Relaxed surfaces of CrAlGe (Fdd2)

Miller indices refer to the conventional cell with roughly a = 4.8 Å, b = 8.7 Å, c = 8.2 Å. A slab's termination, or an adsorbate's site, needn't be the most stable one. Unless it was free, the lattice is the bulk crystal's, which may come from another functional.

A (010) slab (6 Al, 6 Cr and 6 Ge atoms), relaxed in r2SCAN:
18
Lattice="4.8206 0 0 -2.4584 4.1466 0 0 0 25.3188" pbc="T T F"
Ge -0.034 1.389 6.987
Al 2.418 2.799 7.107
Cr -0.062 4.135 7.137
Al 3.671 0.686 9.313
Cr 1.157 2.076 9.308
Ge -1.261 3.442 9.357
Ge 1.137 3.462 11.543
Al 1.217 0.676 11.552
Cr 3.571 2.067 11.566
Ge 2.366 1.388 13.776
Al -0.012 2.749 13.766
Cr 2.342 4.141 13.752
Cr 2.385 0.002 16.011
Ge -0.033 1.368 15.962
Al 2.44 2.759 16.005
Al 3.646 0.726 18.212
Cr 1.166 2.062 18.181
Ge -1.265 3.462 18.332

A (113) slab (10 Al, 10 Cr and 10 Ge atoms, net moment 0.3 μB), relaxed in r2SCAN with the first 12 atoms held:
30
Lattice="5.0186 0 0 -1.6162 7.5638 0 0 0 24.1978" pbc="T T F"
Ge 3.643 5.992 10.047
Al 1.375 0.973 10.082
Cr 2.509 3.474 10.052
Al 3.884 2.132 11.826
Cr 0 4.633 11.795
Ge 1.134 7.151 11.79
Ge 1.375 2.496 12.372
Al 2.509 5.04 12.407
Cr -1.375 7.542 12.377
Cr 2.75 1.137 14.12
Ge 3.884 3.655 14.115
Al 0 6.2 14.151
Ge 2.301 6.582 7.022
Al -0.047 1.575 7.192
Cr 1.169 4.138 7.341
Ge 2.489 1.9 7.624
Al 3.687 4.478 7.703
Cr -0.176 6.962 7.777
Cr 3.874 0.559 9.454
Ge -0.027 3.063 9.485
Al 1.166 5.663 9.542
Ge 2.496 6.567 14.629
Cr 1.369 4.035 14.666
Al 0.288 1.605 14.832
Cr 3.806 5.249 16.326
Ge 1.634 0.074 16.559
Al 2.587 2.716 16.593
Cr 4.15 0.457 16.937
Al 1.346 5.409 17.047
Ge 0.082 3.125 17.25

A (111) slab (6 Al, 6 Cr and 6 Ge atoms, net moment 0.3 μB), relaxed in r2SCAN with the first 6 atoms held:
18
Lattice="4.8206 0 0 -1.1807 4.8778 0 0 0 24.6027" pbc="T T F"
Ge 1.164 1.945 10.894
Cr -0.039 4.235 11.209
Cr 3.553 1.356 12.147
Al 2.324 3.64 12.477
Al 1.095 0.761 13.415
Ge -0.066 3.062 13.709
Ge 3.649 3.51 7.125
Cr 3.462 0.949 7.487
Cr 1.232 3.094 8.354
Al 1.045 0.466 8.646
Al 3.589 2.52 9.628
Ge 2.367 4.802 9.98
Ge 3.533 0.215 14.696
Cr 2.322 2.476 14.995
Cr -0.1 4.477 15.849
Al -0.244 1.895 16.511
Al 2.291 3.94 17.215
Ge 2.065 1.342 17.635

A (110) slab (10 Al, 10 Cr and 10 Ge atoms, net moment 1.3 μB), relaxed in r2SCAN:
30
Lattice="5.0186 0 0 0 8.3773 0 0 0 22.6775" pbc="T T F"
Al 2.535 0.857 6.975
Al 4.856 2.64 7.015
Ge 2.362 3.668 6.959
Ge 4.911 5.529 7.077
Cr 2.413 6.384 7.133
Cr 0.013 8.266 7.212
Ge 3.844 1.369 9.209
Cr 1.366 2.111 9.176
Cr 3.836 4.125 9.194
Al 1.31 4.917 9.194
Al 3.88 6.927 9.263
Ge 1.369 7.66 9.298
Al 0.241 0.752 11.339
Al 2.75 2.783 11.339
Ge 0.241 3.515 11.339
Ge 2.75 5.545 11.339
Cr 0.241 6.263 11.339
Cr 2.75 8.371 11.339
Al 1.621 6.927 13.414
Ge 4.131 7.66 13.379
Ge 1.656 1.369 13.469
Cr 4.135 2.111 13.501
Cr 1.665 4.125 13.483
Al 4.191 4.917 13.483
Cr 3.088 6.384 15.544
Cr 0.469 8.266 15.465
Ge 0.59 5.529 15.601
Al 2.966 0.857 15.702
Al 0.644 2.64 15.662
Ge 3.139 3.668 15.718
